Relaxed structures: amorphous Sb56Te33S11

A learned potential made each cell by melting and quenching, and DFT then relaxed it at 0 K.

A cell of the glass, with its volume free (11 S, 56 Sb and 33 Te atoms), relaxed in r2SCAN+rVV10:
100
Lattice="14.9193 0 0 0 14.9193 0 0 0 14.9193" pbc="T T T"
Te 13.164 12.601 0.016
Te 1.715 6.991 0.057
Sb 4.35 1.235 0.589
Sb 0.616 2.696 0.89
Te 4.388 4.175 1.001
Sb 4.465 11.41 1.13
S 13.185 5.716 1.543
Sb 13.977 9.821 1.466
Te 8.654 13.182 1.644
Sb 1.454 13.56 1.617
Te 11.359 0.876 1.739
S 11.537 10.172 1.842
Sb 7.194 10.774 1.983
Sb 8.715 1.935 2.089
Te 9.172 4.625 2.407
Te 6.278 7.504 2.512
Sb 0.43 5.031 2.6
Sb 5.642 0.227 2.975
Sb 0.137 0.822 3.033
Te 2.75 9.121 3.17
Te 14.711 11.948 3.325
Sb 10.071 8.989 3.424
Sb 3.722 13.017 3.386
Te 14.121 8.089 3.85
Sb 6.349 4.998 3.899
Sb 11.984 14.279 4.07
Sb 11.703 6.595 4.179
Te 4.282 2.24 4.459
Te 13.651 3.627 4.527
Sb 9.247 13.41 4.661
Sb 5.046 8.66 4.792
Te 6.503 11.108 4.799
Te 8.6 1.333 4.911
Sb 1.812 10.971 5.149
Sb 1.941 0.553 5.308
S 4.203 5.697 5.297
S 10.903 10.4 5.265
Te 8.257 5.771 5.857
Te 14.672 13.534 6.165
Sb 11.414 1.16 6.353
Sb 14.531 9.496 6.41
Sb 0.755 2.979 6.478
Te 1.188 7.107 6.547
S 11.748 7.06 6.586
Sb 6.298 14.09 6.763
Sb 5.928 2.057 7.033
Sb 10.119 8.915 7.08
Te 10.602 13.604 7.45
Sb 4.798 5.253 7.631
Sb 6.707 7.407 7.591
Sb 13.991 1.079 7.873
Sb 10.3 3.822 7.939
Te 3.774 13.419 7.865
Sb 3.876 10.56 8.224
Sb 13.965 5.928 8.4
Te 3.423 1.905 8.595
Te 7.79 11.053 8.737
Sb 2.865 7.099 8.875
Sb 11.882 10.257 8.913
Te 1.109 10.8 8.945
Te 8.244 2.372 9.188
Sb 7.979 13.923 9.167
S 10.093 5.985 9.388
Sb 12.68 3.249 9.539
Sb 0.935 14.255 9.916
Te 1.209 5.125 10.039
Sb 7.922 7.181 10.242
Sb 13.113 7.997 10.303
Te 13.233 13.258 10.464
Sb 9.687 10.254 10.827
Sb 5.114 10.774 10.908
Sb 1.102 8.806 10.955
Te 5.563 13.952 10.981
S 5.487 8.238 11.067
Sb 4.684 2.131 11.191
Sb 11.437 1.255 11.272
Sb 0.609 1.887 11.283
Te 4.31 5.039 11.647
Sb 11.458 5.526 11.577
Sb 7.19 4.698 11.677
Te 10.002 12.944 11.854
Sb 14.136 11.391 12.48
Te 1.819 13.055 12.532
S 2.734 1.562 12.636
Sb 2.833 10.458 12.738
Te 10.077 3.224 12.829
S 12.012 9.862 12.759
Sb 13.614 0.772 13.138
S 13.928 4.717 13.077
Te 10.052 7.187 13.525
Sb 6.97 13.707 13.467
Sb 5.677 8.171 13.6
Te 7.391 10.381 13.652
Sb 2.391 4.358 13.949
Te 6.692 1.732 13.995
Sb 7.575 5.984 14.248
Sb 10.647 11.367 14.251
Sb 13.851 6.862 14.372
S 4.773 13.478 14.624
Sb 12.844 3.067 14.725

A cell of the glass, with its volume free (11 S, 56 Sb and 33 Te atoms), relaxed in r2SCAN+rVV10:
100
Lattice="14.9049 0 0 0 14.9049 0 0 0 14.9049" pbc="T T T"
Sb 1.746 10.159 0.084
Sb 9.999 4.239 0.28
S 8.375 0.213 0.372
Te 5.501 4.514 0.437
S 13.159 6.86 0.56
Sb 12.231 9.548 0.782
Sb 3.358 2.865 1.268
Te 11.428 12.445 1.309
Sb 4.675 13.854 1.258
Sb 14.253 3.092 1.505
Te 1.816 13.36 1.564
Sb 6.982 8.227 1.835
Sb 0.392 7.11 1.883
S 7.634 11.904 1.993
Sb 12.141 5.126 2.102
Sb 4.636 6.563 2.327
Sb 10.42 1.083 2.503
Te 0.086 9.862 2.516
Sb 8.517 3.335 2.645
Te 10.355 8.723 2.782
S 5.12 0.542 3.033
Sb 14.367 0.186 3.156
Sb 9.569 11.577 3.411
Sb 5.003 10.507 3.665
S 9.493 5.327 3.845
Te 5.672 4.66 4.145
Te 12.37 2.287 4.258
Te 8.979 14.5 4.473
Te 13.151 6.908 4.619
Te 1.637 1.083 4.654
Te 13.483 12.901 4.733
Te 1.723 5.059 4.778
Sb 3.047 12.418 4.768
Te 3.685 8.338 4.903
Sb 7.976 8.233 5.135
Sb 5.531 13.927 5.06
Sb 12.04 9.408 5.493
Sb 7.185 10.948 5.549
Sb 8.007 2.236 5.952
Sb 10.509 5.25 6.118
Sb 0.15 2.915 6.225
Sb 5.83 6.596 6.229
Sb 11.629 14.608 6.153
Sb 0.448 7.179 6.541
Sb 5.261 1.459 6.652
Sb 3.421 4.556 7.128
Sb 10.024 7.972 7.138
Sb 2.983 11.077 7.321
Te 7.956 4.762 7.509
Te 14.139 9.805 7.572
Te 5.647 11.946 7.793
Te 11.348 12.287 7.838
S 13.895 5.613 7.851
Te 13.675 0.836 8.027
Sb 1.613 13.549 8.043
S 1.853 2.86 8.051
Te 9.514 1.232 8.176
Sb 11.766 2.96 8.752
Sb 8.767 12.721 8.788
Te 2.493 6.704 8.892
Te 5.958 7.932 9.224
Sb 5.8 0.721 9.379
Sb 12.481 8.141 9.428
Sb 5.166 3.572 9.706
Sb 0.357 5.162 9.928
Sb 8.88 10.072 9.903
Sb 3.044 0.076 10.067
Te 10.518 5.89 10.261
Sb 0.572 12.086 10.329
Sb 4.936 10.192 10.569
Sb 7.723 4.144 10.978
Te 11.5 10.322 11.005
S 11.406 2.169 11.088
Sb 13.511 14.075 11.062
Te 0.413 1.39 11.264
Sb 8.896 14.332 11.302
Sb 14.33 7.458 11.541
Te 3.326 3.854 11.76
Sb 6.894 6.863 11.85
Te 2.906 8.865 11.957
Sb 2.784 12.897 12.046
Sb 13.308 3.16 12.331
Te 6.522 13.146 12.333
Sb 7.283 10.342 12.398
Sb 11.952 6.111 12.654
S 10.554 13.294 12.709
S 7.049 2.726 12.924
Sb 4.292 6.507 13.174
Te 14.397 10.641 13.317
Sb 9.209 1.665 13.432
Te 10.204 8.439 13.584
Sb 13.739 13.359 13.894
Sb 1.375 14.732 13.9
Te 4.425 1.034 14.284
Te 12.587 1.571 14.618
Te 1.276 4.172 14.612
Sb 8.3 6.54 14.671
S 1.5 7.714 14.677
Te 5.17 9.046 14.738
Sb 8.937 12.659 14.66

A cell of the glass, with its volume free (11 S, 56 Sb and 33 Te atoms), relaxed in r2SCAN+rVV10:
100
Lattice="14.8352 0 0 0 14.8352 0 0 0 14.8352" pbc="T T T"
S 11.291 10.356 0.118
Sb 0.018 7.935 0.335
Sb 8.918 9.755 0.284
S 2.83 10.692 0.541
Sb 5.226 11.277 0.59
Te 8.508 13.502 0.572
Te 14.369 0.711 0.66
Sb 4.798 0.89 0.679
Sb 12.149 3.997 0.67
Te 6.609 4.171 0.681
Sb 1.399 13.03 0.706
Sb 11.195 12.724 1.178
Te 3.882 6.744 1.255
Sb 11.153 6.543 1.431
Te 2.762 2.509 1.689
Sb 9.298 2.613 1.703
Sb 2.022 8.775 2.258
Te 14.396 11.36 2.296
Sb 14.519 4.183 2.414
Sb 7.385 6.346 2.376
Te 4.099 13.674 2.495
Te 11.43 0.894 2.813
S 9.139 9.431 2.818
Sb 4.425 4.443 2.913
Te 14.336 6.974 3.03
Te 5.667 9.883 3.025
Sb 11.57 9.258 3.197
Sb 9.676 4.929 3.49
Te 7.406 1.598 3.64
Sb 7.45 11.703 4.297
Sb 13.84 13.122 4.44
Te 2.127 5.155 4.601
Sb 9.567 0.017 4.764
Te 11.358 11.832 4.843
Te 12.869 3.669 4.877
Te 2.857 11.102 4.898
S 0.987 1.297 5.121
Sb 3.036 14.672 5.238
S 4.415 1.858 5.4
Te 10.732 7.721 5.56
Sb 8.198 3.668 5.928
Sb 3.792 8.591 5.904
Te 6.167 5.768 5.986
Te 14.4 9.161 6.079
Sb 7.636 9.372 6.085
Te 5.787 13.164 6.15
Sb 13.219 6.109 6.194
Sb 2.392 2.967 6.329
Sb 0.59 11.721 6.513
Te 10.561 1.815 6.715
S 5.524 9.583 7.348
Sb 11.751 9.913 7.353
Sb 13.08 14.248 7.725
Sb 7.969 14.167 7.775
Te 1.2 5.806 7.909
Sb 6.592 1.878 8.106
Te 9.376 5.321 8.13
Te 8.883 10.786 8.174
Sb 2.107 8.492 8.321
Te 2.574 14.351 8.425
Sb 4.896 4.977 8.457
Sb 0.287 1.36 8.617
S 12.78 3.132 8.788
Sb 12.125 5.528 8.944
Sb 13.713 11.892 9.34
Sb 10.784 14.765 9.422
S 11.564 8.462 9.465
Sb 4.589 7.611 9.594
Sb 5.961 12.838 9.553
Sb 4.79 0.609 10.133
Sb 9.205 8.187 10.068
Sb 8.36 2.838 10.207
Te 2.749 3.102 10.689
Sb 6.736 5.157 10.735
Sb 0.824 5.385 10.673
Te 3.139 10.745 10.721
Sb 11.831 2.252 10.993
Te 14.468 8.321 11.037
Sb 1.099 12.887 11.046
Te 11.43 12.424 11.057
Sb 14.288 0.611 11.302
Sb 6.685 10.136 11.503
Te 10.294 5.932 11.703
Sb 3.115 6.62 11.878
S 9.089 9.786 12.029
S 6.509 12.538 12.047
Te 6.988 1.47 12.433
Sb 4.679 4.185 12.569
Sb 1.785 9.182 12.719
Sb 8.979 14.236 12.722
Sb 12.446 7.222 13.045
Sb 13.624 4.593 13.097
Sb 1.201 1.888 13.24
Te 14.694 11.673 13.348
Te 3.187 14.63 13.308
S 10.798 0.997 13.429
Sb 12.562 14.013 13.69
Te 5.627 8.876 13.813
Sb 1.218 5.416 14.552
Sb 8.782 6.863 14.706

A cell of the glass, with its volume free (11 S, 56 Sb and 33 Te atoms), relaxed in r2SCAN+rVV10:
100
Lattice="14.9107 0 0 0 14.9107 0 0 0 14.9107" pbc="T T T"
Sb 10.583 7.024 0.03
S 1.731 1.099 0.311
Sb 7.789 13.101 0.489
Sb 11.912 13.803 0.473
Sb 10.42 4.135 0.74
S 1.008 8.176 0.742
Te 14.875 4.561 0.752
Sb 3.381 7.686 0.795
Te 9.205 0.604 1.415
S 8.525 7.325 1.386
Sb 4.186 10.558 1.521
Sb 8.171 9.754 1.617
Sb 2.244 3.196 1.748
S 13.087 0.661 1.759
Te 12.621 7.624 1.929
Sb 5.243 13.44 1.993
Sb 0.495 14.686 2.057
Sb 5.297 1.852 2.433
Te 11.189 12.006 2.637
Sb 5.91 4.695 2.728
S 6.09 9.071 2.939
Te 8.601 4.14 3.221
Sb 14.11 10.813 3.384
Te 2.835 5.802 3.715
Sb 7.833 1.318 3.775
Te 1.013 1.894 3.947
Sb 10.758 8.39 4.027
Te 1.88 9.773 4.055
Te 7.056 13.133 4.078
Sb 0.479 7.268 4.364
Te 13.149 4.709 4.586
Te 2.932 13.406 4.582
Sb 6.97 7.526 4.742
S 14.398 12.925 4.702
Sb 12.134 1.862 4.833
Sb 11.999 13.429 4.971
Sb 10.603 5.804 5.475
Sb 12.98 9.287 5.624
Sb 4.371 7.923 5.918
S 10.193 2.437 6.015
Te 5.403 2.103 6.222
Te 8.428 9.449 6.221
Sb 5.152 13.661 6.167
Sb 3.333 3.998 6.741
S 0.936 6.752 6.77
Sb 2.209 11.42 6.777
Sb 14.741 3.925 6.869
Sb 11.399 11.3 6.932
Te 13.911 1.126 6.979
Te 4.987 10.688 6.981
Te 8.933 14.175 7.124
Sb 7.461 5.337 7.166
Te 11.612 6.708 7.891
Sb 7.834 2.562 8.052
Sb 4.887 6.13 8.165
Te 2.174 13.919 8.285
Sb 14.729 8.195 8.554
Sb 8.765 7.441 8.741
Te 13.455 12.287 8.679
Sb 11.258 0.034 8.879
Sb 8.231 12.084 8.919
Te 2.39 9.323 9.029
Te 10.564 2.833 9.332
Sb 4.573 0.932 9.519
Sb 13.545 4.385 9.515
S 6.109 13.226 9.523
Te 2.965 3.292 9.553
Sb 0.27 1.981 10.144
Te 6.367 8.78 10.125
Sb 10.721 9.643 10.136
Te 0.833 6.114 10.179
Te 6.689 2.538 10.633
Sb 1.439 13.41 10.962
Sb 9.786 13.45 10.964
Sb 9.559 5.935 11.219
Sb 12.23 11.808 11.26
Te 11.933 7.513 11.485
Te 12.911 0.444 11.556
Sb 2.568 10.774 11.616
Sb 5.596 12.736 11.877
Sb 3.662 0.002 12.132
Sb 10.661 2.099 12.068
Sb 14.805 9.798 12.05
Sb 8.831 10.303 12.237
S 1.095 2.995 12.272
Sb 7.589 7.699 12.41
Te 3.358 7.381 12.868
Sb 7.531 14.611 12.939
Te 12.241 4.198 13.134
Sb 0.575 7.172 13.237
Te 4.353 3.755 13.731
Sb 8.213 3.971 13.815
Sb 14.419 2.298 14.021
Te 6.24 10.345 14.441
Te 10.673 10.323 14.395
S 14.133 13.181 14.468
Sb 6.33 1.892 14.625
Te 2.398 11.971 14.591
Sb 14.723 10.756 14.835
Sb 6.119 5.677 14.881

A cell of the glass, with its volume free (11 S, 56 Sb and 33 Te atoms), relaxed in r2SCAN+rVV10:
100
Lattice="14.8564 0 0 0 14.8564 0 0 0 14.8564" pbc="T T T"
Te 3.868 11.885 0.016
Te 5.136 3.873 0.143
Te 11.225 0.752 0.221
Sb 8.463 5.966 0.154
Te 14.045 13.559 0.346
Sb 8.61 1.837 0.604
Te 10.803 10.282 0.621
Sb 11.279 5.999 0.913
Sb 4.419 1.379 1.357
S 7.642 8.026 1.402
Sb 2.647 9.607 1.54
Sb 3.07 5.417 1.77
Sb 6.257 11.662 1.812
Sb 14.448 6.869 2.065
Sb 13.71 11.455 2.273
Sb 9.987 13.153 2.294
Sb 13.336 2.468 2.433
Sb 10.473 8.252 2.636
Sb 10.775 3.808 2.813
Te 2.304 2.21 2.978
Te 1.531 12.361 3.01
S 1.76 7.462 3.094
Te 4.95 9.587 3.321
S 8.756 0.245 3.437
Te 6.312 2.975 3.581
Sb 5.197 5.562 3.837
Te 13.016 8.672 3.866
Te 8.499 11.272 3.914
Te 14.597 4.582 3.983
Sb 12.035 12.818 4.249
Te 4.753 13.764 4.201
Sb 12.722 0.669 4.661
Sb 11.828 5.434 4.967
Sb 10.009 1.596 5.135
Te 8.832 5.885 5.193
Sb 3.226 11.503 5.209
Sb 3.702 2.367 5.433
Sb 7.283 13.359 5.53
S 3.58 4.854 5.621
Sb 0.501 14.58 5.821
Sb 10.064 8.803 6.212
Sb 7.744 3.585 6.479
Te 0.368 9.918 6.645
Sb 6.125 7.18 6.7
Te 1.113 2.271 6.786
Te 3.727 8.568 6.986
Te 12.118 3.499 7.055
Te 6.425 11.126 7.081
S 2.429 13.26 7.111
Sb 10.905 11.329 7.381
Te 9.806 14.781 7.467
Te 0.815 5.671 7.644
Sb 12.255 7.574 7.719
Te 13.671 13.876 7.974
Sb 5.521 4.781 8.171
Te 5.698 14.743 8.197
Sb 8.195 8.357 8.406
Sb 0.816 11.953 8.548
Sb 9.794 3.922 8.63
Sb 1.711 8.057 8.891
Sb 8.012 1.345 9.244
Sb 12.709 9.991 9.242
Sb 8.631 11.124 9.188
Sb 3.614 1.489 9.437
Sb 4.444 12.26 9.493
Sb 10.285 6.681 9.562
Sb 13.773 5.273 9.694
S 7.133 5.134 10.072
Sb 11.874 1.807 10.374
S 10.654 13.21 10.41
Te 3.349 5.992 10.538
Te 0.685 3.078 10.746
S 6.335 8.713 10.691
Te 2.593 14.104 10.844
S 14.135 7.27 11.075
Sb 10.614 9.877 11.234
Te 2.85 10.242 11.236
Sb 9.626 0.38 11.547
Sb 5.515 2.06 11.531
Sb 6.551 12.526 11.458
S 13.912 12.153 11.562
Sb 5.921 6.55 11.713
Sb 11.276 4.011 12.108
Sb 14.112 1.174 12.245
Sb 11.301 7.328 12.371
Sb 11.645 12.261 12.509
Sb 5.311 10.2 12.725
Sb 1.477 7.408 12.846
Te 8.675 3.26 12.91
Sb 3.17 3.416 12.873
S 8.813 7.196 12.93
Sb 4.971 14.468 12.975
Sb 0.714 11.898 13.404
Sb 12.982 3.011 14.2
Te 2.094 1.191 14.328
Te 0.557 5.114 14.253
Te 14.683 9.359 14.544
Te 7.588 14.242 14.452
Te 3.936 7.493 14.758
Sb 7.91 9.947 14.79

A cell of the glass, with its volume free (11 S, 56 Sb and 33 Te atoms), relaxed in r2SCAN+rVV10:
100
Lattice="14.9028 0 0 0 14.9028 0 0 0 14.9028" pbc="T T T"
Sb 14.675 6.912 0.198
Te 6.185 7.809 0.159
Te 6.913 0.53 0.723
Te 5.687 12.019 0.954
Sb 14.528 11.529 1.196
Sb 12.898 0.722 1.402
Sb 10.095 5.913 1.385
Sb 12.05 9.389 1.509
Te 2.735 9.617 1.522
S 5.869 4.21 1.662
S 0.187 1.817 1.843
S 10.669 12.971 1.776
Sb 4.882 1.951 2.143
Sb 5.447 9.522 2.312
Sb 9.626 10.669 2.445
Sb 13.709 4.514 2.522
Sb 4.126 5.731 2.478
Te 9.447 3.173 2.745
Te 3.251 14.025 2.898
Sb 8.489 0.059 3.038
S 12.23 6.494 3.052
Te 8.546 7.553 3.113
Te 13.892 13.581 3.623
Sb 2.616 3.598 3.825
Sb 1.486 7.504 3.755
Sb 1.015 0.697 3.922
Te 7.265 12.448 4.009
Sb 11.928 2.672 4.074
Sb 1.664 11.685 4.525
S 5.241 6.481 4.619
Te 6.69 1.437 4.796
Te 14.589 9.391 4.864
Sb 0.361 5.071 4.953
Sb 11.043 10.886 4.957
Sb 5.05 14.013 5.257
Te 4.218 10.71 5.476
Sb 12.402 6.544 5.562
Te 10.602 0.02 5.833
Sb 10.075 8.324 5.814
Sb 10.497 4.419 5.936
Sb 3.489 7.657 5.965
Sb 4.358 3.813 6.15
Sb 8.887 12.195 6.455
Te 14.205 2.171 6.582
Te 7.385 9.727 6.829
Sb 13.195 14.244 6.847
Te 3.281 1.224 6.89
Sb 1.565 12.989 7.172
Te 2.512 5.349 7.728
Sb 0.768 8.806 7.779
Sb 14.264 11.289 8.094
S 5.879 13.429 8.064
Te 6.705 5.633 8.15
Te 7.548 2.119 8.276
Sb 11.812 3.447 8.346
Te 11.504 9.311 8.388
Sb 3.913 11.764 8.444
Sb 13.317 7.183 8.554
Sb 10.412 0.824 8.695
Sb 1.061 2.574 8.87
Sb 9.34 6.529 8.861
Sb 5.243 7.897 9.019
Sb 5.139 0.635 9.114
S 12.632 14.613 9.233
Sb 7.48 9.918 9.791
Te 9.724 12.035 10.017
S 10.285 4.603 10.074
Te 2.421 9.24 10.181
Sb 0.751 0.004 10.303
Te 13.995 3.429 10.859
Sb 14.232 12.034 10.904
Te 3.272 13.679 10.869
Sb 7.899 3.075 10.981
S 3.256 3.337 11.156
Sb 2.478 5.687 11.291
Sb 14.206 7.651 11.297
Te 8.738 7.803 11.318
Sb 7.95 13.718 11.391
Te 5.17 6.632 11.612
Te 9.916 1.158 11.688
Sb 12.514 9.868 11.949
Te 5.96 11.254 12.014
S 6.174 1.555 12.082
Sb 1.796 11.212 12.18
Sb 0.569 1.754 12.641
Sb 4.826 3.334 13.122
Sb 12.613 6.09 13.175
S 8.831 13.29 13.641
Sb 13.618 14.613 13.64
Sb 3.717 8.384 13.767
Sb 14.77 9.601 13.842
Te 8.542 4.751 13.963
Sb 2.343 5.845 14.232
Sb 7.764 11.092 14.161
Te 10.707 8.071 14.271
Te 3.309 1.571 14.629
Te 12.415 3.049 14.59
Te 1.117 13.433 14.559
Sb 9.604 2.314 14.811
Sb 11.958 11.87 14.854
